Relaxed point defects in TaLiAu2O4 (C2/c)

Each is one defect in a periodic cell, named by the atoms that it adds and removes. Nearby atoms may have rearranged, and its site needn't be the most stable one. Unless it was free, the lattice is the bulk crystal's, which may come from another functional.

Ta in place of one Li atom (Au20Li9O40Ta11, charge +3, atomic moments summing to 0.8 μB), loosely relaxed in r2SCAN:
80
Lattice="-8.0047 -3.1165 5.0228 3.4735 -3.1165 10.1834 -6.4943 9.3496 -0.0459" pbc="T T T"
Li -6.896 6.931 1.228
Ta -0.406 0.757 1.268
Au -3.678 2.345 1.259
O -1.615 2.351 1.684
O -1.679 -0.62 1.879
O -6.366 3.738 3.149
O -6.368 0.892 3.303
O -6.353 7.1 3.268
Ta -7.615 2.243 3.577
Li -7.635 5.494 3.71
Au -10.906 6.986 3.723
Au -4.371 6.988 3.75
Au -4.376 0.74 3.797
Au -4.364 3.846 3.767
Ta -1.128 -0.976 3.862
Li -1.195 2.289 3.885
O -2.371 4.012 4.25
O -8.923 7.09 4.199
O -2.387 0.661 4.407
O -8.898 0.872 4.36
O -8.841 3.737 4.387
O -13.592 5.628 5.629
O -0.635 -0.678 5.734
O -7.158 2.298 5.722
O -7.065 5.348 5.803
O -7.153 -0.781 5.88
Au -5.09 -0.773 6.302
Ta -8.373 0.725 6.288
Ta -1.928 0.969 6.346
Au -11.605 2.35 6.264
Au -5.134 2.344 6.32
Ta -8.356 4.119 6.291
Au -11.621 5.488 6.27
Au -5.091 5.455 6.296
Li -1.881 -2.328 6.36
Au 1.327 -0.738 6.37
Li -1.872 3.838 6.368
O -3.153 2.309 6.814
O -9.647 5.348 6.769
O -3.107 -0.677 6.931
O -9.58 2.309 6.864
O -3.126 5.563 6.929
O -7.896 -2.46 8.191
O -1.403 0.665 8.247
O -7.847 0.871 8.218
O -7.889 3.736 8.203
O -1.348 -2.274 8.415
Au -5.914 -2.341 8.829
Au -5.835 0.759 8.833
Ta -2.632 5.258 8.834
Li -9.122 5.51 8.835
Au 0.63 -2.349 8.899
Ta -2.628 -0.969 8.854
Au 0.565 0.758 8.901
Li -2.631 2.366 8.852
Au -5.906 3.859 8.85
Ta -9.118 2.24 8.997
O -3.931 -2.251 9.297
O -3.926 4.006 9.333
O -10.385 3.748 9.414
O 2.61 -2.446 9.534
O -3.86 0.686 9.473
O -2.188 -0.684 10.801
O -8.617 2.44 10.822
O -2.155 -4.006 10.94
O -8.637 -0.864 10.869
O -2.112 2.324 10.923
Li -3.387 -2.354 11.336
Au -6.665 -0.767 11.336
Ta -3.331 0.984 11.341
Au -0.182 -3.867 11.424
Au -6.632 2.339 11.422
Ta -9.975 4.122 11.383
O -4.704 -3.909 11.919
O -4.683 -0.69 11.946
O -4.656 2.212 11.87
O -9.414 3.809 13.267
O -9.333 0.874 13.459
Li -4.107 -3.918 13.895
Au -7.355 0.722 13.939

Ta in place of one Au atom (Au19Li10O40Ta11, charge +4), loosely relaxed in r2SCAN:
80
Lattice="-8.0047 -3.1165 5.0228 3.4735 -3.1165 10.1834 -6.4943 9.3496 -0.0459" pbc="T T T"
Li -6.831 7.006 1.204
Au -3.661 2.35 1.265
O -1.67 2.252 1.778
O -1.569 -0.634 1.903
O -6.405 3.782 3.124
O -6.325 0.854 3.329
O -6.318 7.145 3.353
Au -10.916 6.953 3.732
Ta -1.265 -1.043 3.807
Au -4.349 0.74 3.8
Ta -7.616 2.155 3.769
Li -1.26 2.439 3.769
Au -4.437 3.927 3.756
Li -7.601 5.387 3.79
O -8.922 0.862 4.172
O -2.465 4.026 4.234
O -8.934 6.975 4.252
O -2.345 0.635 4.376
O -8.897 3.774 4.356
O -13.604 5.603 5.64
O -0.61 -0.676 5.69
O -7.147 2.456 5.682
O -7.088 -0.853 5.87
O -7.103 5.339 5.871
Ta -8.41 -2.123 6.238
Li -8.385 0.783 6.301
Ta -1.905 0.979 6.31
Au -11.625 2.36 6.272
Au -5.165 2.375 6.299
Li -1.928 3.922 6.323
Ta -8.431 4.075 6.275
Au -5.13 5.489 6.34
Au -11.668 5.584 6.345
Li -1.881 -2.409 6.387
Au -5.127 -0.752 6.359
O -3.166 2.276 6.75
O -9.699 5.397 6.78
O -3.14 -0.646 6.928
O -9.661 2.46 6.9
O -3.161 5.617 6.958
O -7.609 -2.45 8.199
O -1.379 0.627 8.237
O -7.891 3.764 8.202
O -1.396 -2.278 8.423
O -7.871 0.833 8.389
Ta -2.586 -0.898 8.844
Au -5.893 0.698 8.833
Ta -9.13 2.157 8.814
Au -12.355 3.943 8.807
Au -5.917 3.857 8.836
Li -8.957 5.388 8.84
Au 0.602 -2.357 8.897
Au 0.594 0.751 8.872
Li -2.665 2.41 8.862
Ta -2.635 5.278 8.862
Ta -5.925 -2.695 9.016
O -4.124 -2.199 9.18
O -3.941 4.013 9.32
O -10.406 3.817 9.425
O 2.588 -2.408 9.522
O -3.925 0.631 9.455
O -8.67 2.472 10.747
O -2.16 -0.685 10.752
O -8.557 -0.912 10.878
O -2.087 -3.963 10.956
O -2.119 2.23 10.967
Au -6.563 -0.838 11.243
Au -6.661 -3.853 11.322
Au -0.096 -3.861 11.444
Ta -3.453 0.974 11.385
Au -6.694 2.354 11.36
Ta -9.863 4.087 11.367
Li -3.229 -2.34 11.537
O -4.699 -3.945 11.775
O -4.722 2.271 11.834
O -4.644 -0.693 11.984
O -9.409 3.815 13.288
O -9.36 0.869 13.438
Li -4.136 -3.849 13.941
Au -7.39 0.75 13.921

Ta in place of one Au atom (Au19Li10O40Ta11, charge +3, atomic moments summing to 0.8 μB), loosely relaxed in r2SCAN:
80
Lattice="-8.0047 -3.1165 5.0228 3.4735 -3.1165 10.1834 -6.4943 9.3496 -0.0459" pbc="T T T"
Li -6.833 7.004 1.203
Au -3.658 2.344 1.26
O -1.668 2.245 1.773
O -1.585 -0.642 1.894
O -6.395 3.787 3.136
O -6.33 0.852 3.326
O -6.32 7.152 3.345
Au -10.912 6.964 3.729
Ta -1.256 -1.025 3.802
Au -4.352 0.738 3.795
Ta -7.624 2.152 3.768
Li -1.256 2.431 3.771
Au -4.427 3.905 3.758
Li -7.592 5.402 3.789
O -8.923 0.855 4.182
O -2.455 4.022 4.233
O -8.925 6.992 4.251
O -2.352 0.649 4.378
O -8.888 3.776 4.354
O -13.623 5.589 5.622
O -0.618 -0.66 5.691
O -7.146 2.444 5.683
O -7.09 -0.862 5.857
O -7.094 5.342 5.861
Ta -8.408 -2.137 6.237
Li -8.379 0.775 6.303
Ta -1.911 0.988 6.316
Au -11.615 2.348 6.266
Au -5.174 2.358 6.306
Li -1.94 3.917 6.321
Ta -8.422 4.076 6.273
Au -11.655 5.529 6.297
Au -5.118 5.478 6.325
Li -1.872 -2.405 6.379
Au -5.129 -0.781 6.361
O -3.185 2.272 6.767
O -9.671 5.395 6.767
O -3.145 -0.654 6.934
O -9.652 2.456 6.9
O -3.149 5.608 6.947
O -7.659 -2.452 8.19
O -1.388 0.63 8.242
O -7.888 3.764 8.204
O -1.389 -2.275 8.419
O -7.868 0.828 8.386
Ta -2.595 -0.908 8.849
Ta -9.124 2.158 8.815
Au -12.353 3.929 8.794
Au -5.912 3.86 8.834
Li -8.956 5.393 8.835
Au 0.607 -2.365 8.894
Au -5.894 0.685 8.851
Au 0.588 0.746 8.878
Li -2.665 2.4 8.866
Ta -2.624 5.271 8.859
Ta -5.928 -2.625 8.994
O -4.096 -2.19 9.199
O -3.933 4.005 9.312
O -10.404 3.817 9.422
O 2.589 -2.413 9.514
O -3.922 0.637 9.466
O -8.668 2.478 10.745
O -2.158 -0.686 10.759
O -2.098 -3.958 10.947
O -8.6 -0.876 10.905
O -2.114 2.226 10.97
Au -6.672 -3.839 11.344
Au -6.595 -0.783 11.321
Au -0.108 -3.858 11.433
Ta -3.45 0.973 11.399
Au -6.688 2.377 11.363
Ta -9.876 4.092 11.361
Li -3.232 -2.337 11.534
O -4.703 -3.945 11.788
O -4.709 2.279 11.844
O -4.631 -0.674 12.007
O -9.41 3.813 13.282
O -9.359 0.858 13.425
Li -4.136 -3.855 13.939
Au -7.382 0.748 13.906

Au in place of one O atom (Au21Li10O39Ta10, charge +1), loosely relaxed in r2SCAN:
80
Lattice="-8.0047 -3.1165 5.0228 3.4735 -3.1165 10.1834 -6.4943 9.3496 -0.0459" pbc="T T T"
Au -3.715 2.252 1.222
Li -6.821 6.963 1.238
O -1.729 2.12 1.657
O -1.62 -0.744 1.863
O -6.271 3.732 3.145
O -6.33 0.802 3.311
O -6.292 7.081 3.369
Li -1.366 2.195 3.68
Au -4.221 3.845 3.73
Au -10.915 6.959 3.748
Ta -1.135 -1.019 3.813
Au -4.345 0.718 3.793
Ta -7.529 2.162 3.782
Li -7.517 5.449 3.784
O -8.916 0.914 4.184
O -8.928 7.061 4.216
O -2.366 0.628 4.41
O -8.876 3.79 4.369
O -7.039 -1.062 5.636
O -7.041 2.623 5.628
O -13.636 5.484 5.619
O -0.638 -0.697 5.73
O -7.109 5.41 5.874
Li -9.507 0.788 5.991
Au -5.027 -0.898 6.209
Ta -8.394 -2.279 6.25
Au -11.581 2.419 6.349
Au -5.087 2.431 6.25
Ta -8.434 4.133 6.261
Au -11.665 5.455 6.284
Au -5.113 5.477 6.306
Li -1.842 -2.323 6.416
Au 1.332 -0.776 6.355
Ta -1.843 0.943 6.351
O -3.135 2.248 6.733
O -9.683 5.431 6.785
O -3.124 -0.669 6.945
O -3.124 5.528 6.912
O -9.57 2.478 6.97
Au -7.263 0.436 7.273
O -7.906 -2.52 8.173
O -7.857 3.845 8.207
O -1.406 0.657 8.274
O -1.397 -2.208 8.478
Au -5.946 -2.372 8.84
Au 0.579 0.758 8.835
Au -12.302 3.829 8.847
Au -5.875 3.947 8.806
Ta -2.624 5.214 8.833
Li -9.12 5.509 8.843
Au 0.586 -2.378 8.898
Ta -2.741 -0.938 8.896
Ta -8.844 2.181 8.889
Li -2.638 2.306 8.882
O -10.146 0.857 9.157
O -3.903 3.92 9.29
O -3.982 -2.271 9.352
Au -6.233 1.196 9.408
O -10.299 3.688 9.417
O 2.569 -2.546 9.505
O -3.873 0.674 9.535
O -2.18 -0.702 10.816
O -8.588 2.469 10.824
O -8.551 -0.9 10.927
O -2.123 -4.011 10.978
O -2.073 2.251 10.993
Li -9.812 0.73 11.323
Ta -9.941 4.07 11.343
Au -0.135 -3.913 11.432
Li -3.393 -2.36 11.427
Au -6.577 -0.793 11.423
Ta -3.384 0.966 11.415
Au -6.643 2.458 11.644
O -4.7 -3.972 11.88
O -4.624 2.285 11.98
O -4.622 -0.636 12.06
O -9.405 3.739 13.261
O -9.333 0.813 13.427
Li -4.174 -3.889 13.905
Au -7.372 0.712 13.95

Au in place of one O atom (Au21Li10O39Ta10, charge -1), loosely relaxed in r2SCAN:
80
Lattice="-8.0047 -3.1165 5.0228 3.4735 -3.1165 10.1834 -6.4943 9.3496 -0.0459" pbc="T T T"
Au -3.554 2.284 1.163
Li -6.821 6.985 1.264
O -1.55 2.194 1.708
O -1.468 -0.555 2.031
O -6.415 0.819 3.211
O -6.397 3.773 3.162
O -6.308 7.044 3.301
Li -2.284 2.23 3.451
Li -7.634 5.464 3.743
Au -10.882 7.014 3.723
Au -4.463 0.641 3.804
Ta -7.626 2.13 3.756
Au -4.439 3.899 3.782
Ta -1.055 -0.998 3.917
O -8.93 0.862 4.219
O -8.871 7.1 4.235
O -2.442 3.953 4.252
O -8.894 3.761 4.363
O -2.505 0.584 4.512
O -13.59 5.517 5.607
O -7.082 -0.748 5.727
O -7.131 2.447 5.663
O -7.097 5.372 5.807
O -0.669 -0.717 5.869
Au -11.575 5.342 6.069
Au -5.108 -0.673 6.285
Li -8.408 0.701 6.272
Au -11.601 2.323 6.278
Au -5.162 2.358 6.325
Ta -8.351 4.057 6.28
Au -5.121 5.466 6.314
Li -1.836 -2.392 6.393
Ta -8.102 -2.195 6.438
Au 1.339 -0.774 6.371
Ta -1.926 0.952 6.409
Li -1.889 3.9 6.389
O -9.635 5.361 6.692
O -3.18 2.272 6.849
O -9.624 2.432 6.896
O -3.148 5.557 6.92
O -3.149 -0.639 7.024
Au -5.794 -2.609 8.225
O -7.905 3.804 8.219
O -1.393 0.668 8.312
O -1.286 -2.271 8.388
O -7.772 1.011 8.391
Ta -9.166 2.164 8.824
Au -12.34 3.862 8.833
Ta -2.759 5.294 8.847
Au 0.695 -2.385 8.949
Ta -2.605 -1.026 8.926
Au 0.574 0.748 8.907
Au -5.82 0.785 8.883
Li -2.585 2.381 8.914
Au -5.929 3.881 8.872
Li -9.046 5.475 8.871
Au -7.885 -1.549 9.109
O -3.811 -2.342 9.351
O -10.371 3.769 9.444
O -3.948 3.936 9.386
O -3.878 0.621 9.511
O 2.662 -2.458 9.632
O -2.113 -0.652 10.828
O -8.649 2.45 10.753
O -2.079 -3.974 10.932
O -2.103 2.252 10.953
O -8.642 -0.76 11.194
Li -3.481 -2.387 11.372
Ta -3.392 0.959 11.407
Au -6.655 2.406 11.399
Ta -9.828 4.094 11.383
Au -0.032 -3.851 11.485
Au -6.634 -0.664 11.545
O -4.686 -3.999 11.823
O -4.653 2.272 11.88
O -4.642 -0.656 12.01
O -9.42 3.768 13.282
O -9.398 0.924 13.492
Au -7.404 0.774 13.926
Li -4.223 -3.904 13.98

Au in place of one O atom (Au21Li10O39Ta10, charge -3), loosely relaxed in r2SCAN:
80
Lattice="-8.0047 -3.1165 5.0228 3.4735 -3.1165 10.1834 -6.4943 9.3496 -0.0459" pbc="T T T"
Au -3.693 2.25 1.245
Li -6.876 7.016 1.203
Au -3.599 4.973 1.419
O -1.717 2.107 1.735
O -1.694 -0.629 1.851
O -6.526 3.833 3.048
O -6.404 0.892 3.239
O -6.487 7.103 3.255
Li -1.31 2.116 3.714
Ta -7.588 2.284 3.714
Li -7.601 5.488 3.743
Au -4.424 6.333 3.708
Ta -1.219 -0.985 3.756
Au -4.454 0.767 3.82
Au -4.099 3.661 3.82
Au -10.968 6.995 3.765
O -9.019 1.069 4.123
O -8.996 7.082 4.228
O -8.92 3.844 4.444
O -2.495 0.658 4.452
O -7.459 -0.686 5.404
O -6.94 2.669 5.519
O -13.869 5.535 5.563
O -0.692 -0.697 5.704
O -7.028 5.448 5.76
Li -9.016 0.678 6.023
Au -5.041 2.497 6.207
Ta -8.239 -2.154 6.262
Au 1.273 -0.791 6.3
Ta -8.339 4.169 6.328
Au -5.08 5.516 6.252
Li -1.765 -2.316 6.414
Au -5.159 -2.149 6.403
Ta -1.976 0.891 6.384
Au -11.67 4.539 6.521
O -3.119 2.338 6.791
O -9.404 5.536 6.871
O -3.144 5.629 6.884
O -3.133 -0.635 6.995
O -9.056 2.369 7.042
Au -6.484 0.145 7.107
O -7.978 -2.468 8.248
O -1.457 0.711 8.331
O -7.738 4.088 8.288
O -1.387 -2.132 8.503
Li -2.574 2.416 8.844
Au -5.801 4.057 8.762
Ta -2.696 5.309 8.828
Li -9.021 5.563 8.834
Au 0.575 -2.263 8.908
Ta -2.805 -0.92 8.891
Au 0.493 0.892 8.901
Au -5.985 -2.422 8.974
Ta -8.754 2.314 8.954
O -3.873 3.891 9.196
O -9.604 0.744 9.271
Au -6.271 1.302 9.315
O -3.963 -2.316 9.429
O 2.52 -2.445 9.469
O -4.004 0.572 9.5
O -10.104 3.693 9.456
O -2.183 -0.625 10.82
O -2.332 2.344 10.753
O -2.146 -3.867 11.009
O -8.587 -1.025 11.025
O -8.567 2.555 11.011
Li -9.616 0.715 11.326
Ta -3.459 1.039 11.343
Li -3.442 -2.283 11.414
Au -6.647 -0.818 11.415
Ta -9.897 4.129 11.354
Au -0.176 -3.8 11.471
Au -6.658 2.503 11.638
O -4.762 -3.965 11.815
O -4.701 2.37 11.946
O -4.719 -0.654 11.971
O -9.452 3.832 13.285
O -9.338 0.949 13.427
Li -4.442 -3.775 13.788
Au -7.413 0.792 14.041

Au in place of one Li atom (Au21Li9O40Ta10, charge +2), loosely relaxed in r2SCAN:
80
Lattice="-8.0047 -3.1165 5.0228 3.4735 -3.1165 10.1834 -6.4943 9.3496 -0.0459" pbc="T T T"
Li -6.865 6.982 1.228
Ta -0.496 0.813 1.285
Au -3.788 2.227 1.261
O -1.893 1.908 1.839
O -1.612 -0.802 1.868
O -6.342 3.798 3.076
O -6.325 7.058 3.31
O -6.347 0.878 3.362
Ta -7.545 2.264 3.724
Au -4.369 3.889 3.706
Li -7.635 5.495 3.699
Au -10.909 6.979 3.729
Ta -1.116 -1.01 3.835
Au -4.364 0.702 3.845
Li -1.227 2.267 3.816
O -2.391 4.013 4.196
O -8.93 7.081 4.202
O -8.903 0.887 4.254
O -2.383 0.617 4.443
O -8.864 3.807 4.396
O -6.912 2.803 5.543
O -13.623 5.561 5.634
O -0.625 -0.689 5.742
O -7.098 5.572 5.832
O -7.16 -0.878 5.871
Li -1.909 -2.291 6.336
Au -5.14 -0.797 6.336
Au -8.379 0.786 6.286
Ta -1.851 0.942 6.35
Au -11.592 2.384 6.253
Au -5.031 2.488 6.269
Ta -8.282 4.215 6.276
Au -11.652 5.489 6.262
Au -5.1 5.555 6.307
O -9.678 5.371 6.741
O -3.108 2.257 6.812
O -3.146 -0.675 6.934
O -9.589 2.443 6.852
O -3.12 5.564 6.937
O -7.902 -2.494 8.203
O -7.878 3.761 8.189
O -1.386 0.628 8.27
O -7.84 0.808 8.313
O -1.372 -2.278 8.438
Au -5.937 -2.385 8.84
Ta -2.67 -0.992 8.849
Au -5.855 0.756 8.834
Li -2.617 2.338 8.843
Au -12.35 3.858 8.791
Au -5.893 3.862 8.819
Li -9.158 5.477 8.84
Au 0.613 -2.378 8.902
Au 0.579 0.76 8.909
Ta -9.114 2.209 8.916
Ta -2.612 5.25 8.863
O -3.96 -2.281 9.312
O -3.916 3.98 9.298
O -3.888 0.678 9.439
O -10.362 3.768 9.41
O 2.597 -2.47 9.523
O -2.228 -0.684 10.784
O -8.631 2.42 10.769
O -8.586 -0.871 10.872
O -2.097 2.264 10.932
O -2.117 -4.03 10.97
Ta -3.401 0.992 11.345
Au -0.131 -3.967 11.432
Au -6.664 -3.85 11.4
Li -3.425 -2.337 11.397
Au -6.622 -0.753 11.393
Li -9.846 0.726 11.39
Au -6.654 2.343 11.375
Ta -9.957 4.1 11.376
O -4.683 -3.916 11.898
O -4.683 2.266 11.851
O -4.66 -0.638 12.036
O -9.406 3.79 13.274
O -9.325 0.852 13.434
Li -4.135 -3.893 13.922
Au -7.354 0.762 13.942

Au in place of one Li atom (Au21Li9O40Ta10, charge +1, atomic moments summing to 1 μB), loosely relaxed in r2SCAN:
80
Lattice="-8.0047 -3.1165 5.0228 3.4735 -3.1165 10.1834 -6.4943 9.3496 -0.0459" pbc="T T T"
Li -6.876 6.977 1.224
Ta -0.46 0.833 1.275
Au -3.769 2.241 1.26
O -1.871 1.926 1.843
O -1.603 -0.793 1.866
O -6.355 3.802 3.083
O -6.329 7.056 3.31
O -6.334 0.878 3.364
Ta -7.555 2.239 3.744
Au -4.386 3.89 3.716
Li -7.642 5.491 3.708
Au -10.905 6.974 3.725
Ta -1.115 -1.004 3.822
Au -4.35 0.717 3.835
Li -1.215 2.28 3.816
O -8.912 0.888 4.152
O -2.406 4.005 4.19
O -8.925 7.086 4.2
O -2.371 0.627 4.44
O -8.867 3.807 4.393
O -6.933 2.791 5.565
O -13.636 5.525 5.637
O -0.622 -0.686 5.737
O -7.084 -0.982 5.825
O -7.107 5.556 5.843
Li -1.897 -2.291 6.336
Au -5.101 -0.806 6.325
Au -8.385 0.765 6.27
Ta -1.843 0.946 6.349
Au -11.621 2.398 6.253
Au -5.046 2.474 6.279
Ta -8.322 4.214 6.283
Au -11.658 5.486 6.269
Au -5.108 5.549 6.309
O -9.673 5.423 6.748
O -3.114 2.251 6.806
O -3.127 -0.677 6.935
O -9.654 2.552 6.897
O -3.126 5.563 6.94
O -7.896 -2.492 8.205
O -7.877 3.773 8.19
O -1.395 0.634 8.274
O -1.368 -2.271 8.445
O -7.835 0.818 8.407
Au -5.931 -2.389 8.848
Au -5.844 0.747 8.842
Li -2.627 2.338 8.842
Au -12.352 3.862 8.799
Au -5.897 3.866 8.819
Li -9.151 5.477 8.847
Au 0.615 -2.379 8.906
Ta -2.672 -0.992 8.857
Au 0.568 0.757 8.887
Ta -9.126 2.195 8.869
Ta -2.611 5.243 8.863
O -3.952 -2.285 9.329
O -3.918 3.97 9.291
O -3.882 0.673 9.437
O -10.37 3.787 9.425
O 2.595 -2.477 9.523
O -2.216 -0.68 10.786
O -8.648 2.434 10.751
O -8.585 -0.866 10.879
O -2.114 2.255 10.928
O -2.111 -4.02 10.978
Au -0.123 -3.951 11.437
Au -6.657 -3.858 11.398
Li -3.418 -2.338 11.409
Au -6.613 -0.752 11.389
Li -9.849 0.736 11.376
Ta -3.418 0.983 11.356
Au -6.671 2.353 11.371
Ta -9.941 4.09 11.367
O -4.675 -3.929 11.894
O -4.694 2.268 11.853
O -4.647 -0.641 12.035
O -9.405 3.772 13.278
O -9.335 0.839 13.42
Li -4.121 -3.901 13.92
Au -7.359 0.762 13.929

One interstitial Li atom (Au40Li21O80Ta20, charge +1), relaxed in r2SCAN:
161
Lattice="1.5104 -12.4661 -5.0687 -11.4781 -6.233 -5.1606 9.5151 3.1165 -10.0916" pbc="T T T"
Ta -0.841 -14.645 -19.055
O -0.332 -14.914 -17.133
O 6.168 -11.801 -17.078
O -0.343 -8.689 -17.139
O -0.262 -11.602 -16.952
Li -1.568 -13.24 -16.516
Ta -1.57 -10.301 -16.493
Li 4.927 -10.111 -16.464
Au 1.633 -8.599 -16.498
Li -1.588 -6.994 -16.511
Au 1.719 -11.704 -16.408
O -2.864 -11.595 -16.093
O 3.617 -8.505 -16.025
O -2.828 -14.919 -15.906
O 3.693 -11.796 -15.847
O -1.09 -10.019 -14.589
O 5.37 -6.904 -14.558
O -1.103 -3.785 -14.592
O -1.055 -13.322 -14.44
O 5.446 -10.196 -14.384
O -1.057 -7.092 -14.438
Au -5.566 -16.333 -13.998
Ta -2.346 -14.612 -13.983
Li -2.344 -11.705 -13.986
Ta -2.349 -8.375 -13.974
Au 0.926 -6.993 -13.96
Li -2.336 -5.47 -13.982
Au 0.871 -3.888 -13.958
Au 0.929 -13.229 -13.945
Ta 4.168 -11.492 -13.918
Au 0.889 -10.099 -13.944
Au 7.434 -10.114 -13.914
Li 4.143 -8.585 -13.939
Au 7.316 -7.065 -13.904
Ta 4.125 -5.269 -13.943
O -3.63 -13.318 -13.532
O 2.875 -10.204 -13.473
O -3.623 -7.077 -13.52
O 2.853 -3.97 -13.474
O -3.58 -10.013 -13.376
O 9.324 -7.125 -13.433
O -3.575 -3.781 -13.371
O 2.898 -6.898 -13.321
O -1.852 -14.918 -12.062
O -1.847 -8.684 -12.062
O 4.65 -11.804 -12.001
O 4.644 -5.571 -12.025
O -1.804 -11.614 -11.908
O 4.689 -8.496 -11.857
O -1.802 -5.377 -11.903
O 4.698 -2.269 -11.852
Au -6.318 -14.827 -11.454
Li -3.097 -13.23 -11.452
Au -6.363 -11.701 -11.494
Ta -3.086 -10.321 -11.452
Au -6.321 -8.594 -11.481
Au 0.179 -11.712 -11.425
Li 3.402 -10.112 -11.396
Au 0.13 -8.594 -11.426
Au 6.67 -8.602 -11.365
Ta 3.405 -7.203 -11.4
Li -3.092 -6.994 -11.449
Au 0.182 -5.477 -11.424
Au 6.62 -5.481 -11.39
Ta -3.083 -4.085 -11.436
Li 3.401 -3.88 -11.403
Au 0.134 -2.361 -11.416
Au 6.677 -2.355 -11.356
Ta 3.427 -0.968 -11.386
Au 6.629 0.762 -11.376
O -4.379 -11.606 -11.001
O -4.374 -5.371 -10.994
O -4.344 -8.684 -10.854
O 2.115 -8.49 -10.949
O 2.123 -2.248 -10.948
O 8.612 0.862 -10.902
O -4.342 -14.917 -10.828
O 2.154 -11.797 -10.79
O 2.157 -5.566 -10.791
O 8.659 -2.455 -10.745
O -9.066 -13.109 -9.578
O -2.605 -10.007 -9.533
O 3.889 -6.896 -9.477
O -2.602 -3.78 -9.52
O 3.897 -0.664 -9.463
O -9.018 -16.494 -9.412
O -2.552 -13.32 -9.376
O -2.576 -7.09 -9.372
O 3.928 -10.203 -9.314
O 3.933 -3.965 -9.325
Au -7.062 -13.137 -8.967
Au -7.078 -10.085 -8.954
Au -7.011 -16.423 -8.945
Ta -3.832 -14.613 -8.911
Au -0.572 -13.215 -8.896
Li -3.835 -11.695 -8.921
Ta 2.636 -11.493 -8.87
Au -0.626 -10.108 -8.908
Li 2.648 -8.585 -8.867
Ta -3.874 -8.376 -8.937
Au -7.132 -6.984 -8.944
Au -0.588 -6.982 -8.906
Au 5.865 -6.986 -8.85
Li -3.855 -5.465 -8.914
Ta 2.651 -5.257 -8.878
Au -0.625 -3.87 -8.892
Li 2.642 -2.347 -8.866
Au 5.922 -3.871 -8.85
Au 5.871 -0.747 -8.837
Li -9.088 -14.784 -8.625
O -5.107 -13.306 -8.451
O -5.149 -7.079 -8.468
O 1.355 -10.198 -8.406
O 1.36 -3.973 -8.416
O -5.105 -10.015 -8.32
O 1.395 -6.899 -8.263
O -5.098 -3.775 -8.302
O 1.398 -0.656 -8.253
O -3.391 -8.681 -7.006
O 3.135 -11.804 -6.946
O -9.818 -8.502 -6.889
O 3.126 -5.573 -6.945
O -3.321 -11.598 -6.837
O 3.165 -8.484 -6.754
O -3.324 -5.379 -6.837
O 3.171 -2.261 -6.79
Au -1.335 -11.705 -6.364
Ta -4.624 -10.32 -6.395
Au -7.835 -8.599 -6.408
Au -1.417 -8.581 -6.444
Ta 1.878 -7.182 -6.358
Li -4.624 -6.995 -6.388
Au -7.876 -5.484 -6.414
Au -1.341 -5.476 -6.358
Ta -4.606 -4.083 -6.38
Au -1.386 -2.36 -6.36
Li 1.897 -10.124 -6.331
Li 1.884 -3.876 -6.342
Ta 1.887 -0.969 -6.332
Au 5.117 0.757 -6.305
O 0.564 -8.476 -5.902
O -5.895 -5.372 -5.926
O 0.599 -2.26 -5.88
O -5.863 -8.689 -5.775
O 0.64 -11.793 -5.722
O 0.639 -5.572 -5.715
O -4.11 -3.779 -4.459
O 2.372 -0.662 -4.41
O -4.109 -7.084 -4.307
O 2.41 -3.959 -4.263
Li -0.125 -8.536 -4.137
Au -2.155 -6.904 -3.795
Li -5.365 -5.467 -3.843
Ta 1.127 -5.24 -3.802
Au -2.138 -3.848 -3.824
Li 1.128 -2.339 -3.804
O -0.153 -3.956 -3.339
O -0.153 -6.873 -3.179
O -6.578 -3.782 -3.223
O -0.113 -0.66 -3.185
Ta 0.387 -0.968 -1.27
